Relaxed crystal structures

Ni3In2Sn (Pmma), relaxed in r2SCAN:
{"group": "Pmma", "cell": {"a": 5.242, "b": 4.283, "c": 9.09}, "sites": [["Ni", "2a", 0, 0, 0], ["Ni", "2c", 0, 0, 0.5], ["Ni", "2e", 0.25, 0, 0.2488], ["In", "2e", 0.25, 0, 0.7473], ["In", "2f", 0.25, 0.5, 0.4196], ["Sn", "2f", 0.25, 0.5, 0.0864]]}

Ni3In2Sn (P-6m2), relaxed in r2SCAN:
{"group": "P-6m2", "cell": {"a": 5.244, "c": 4.282}, "sites": [["Ni", "3j", 0.5011, 0.4989, 0], ["In", "1a", 0, 0, 0], ["In", "1d", "1/3", "2/3", 0.5], ["Sn", "1f", "2/3", "1/3", 0.5]]}
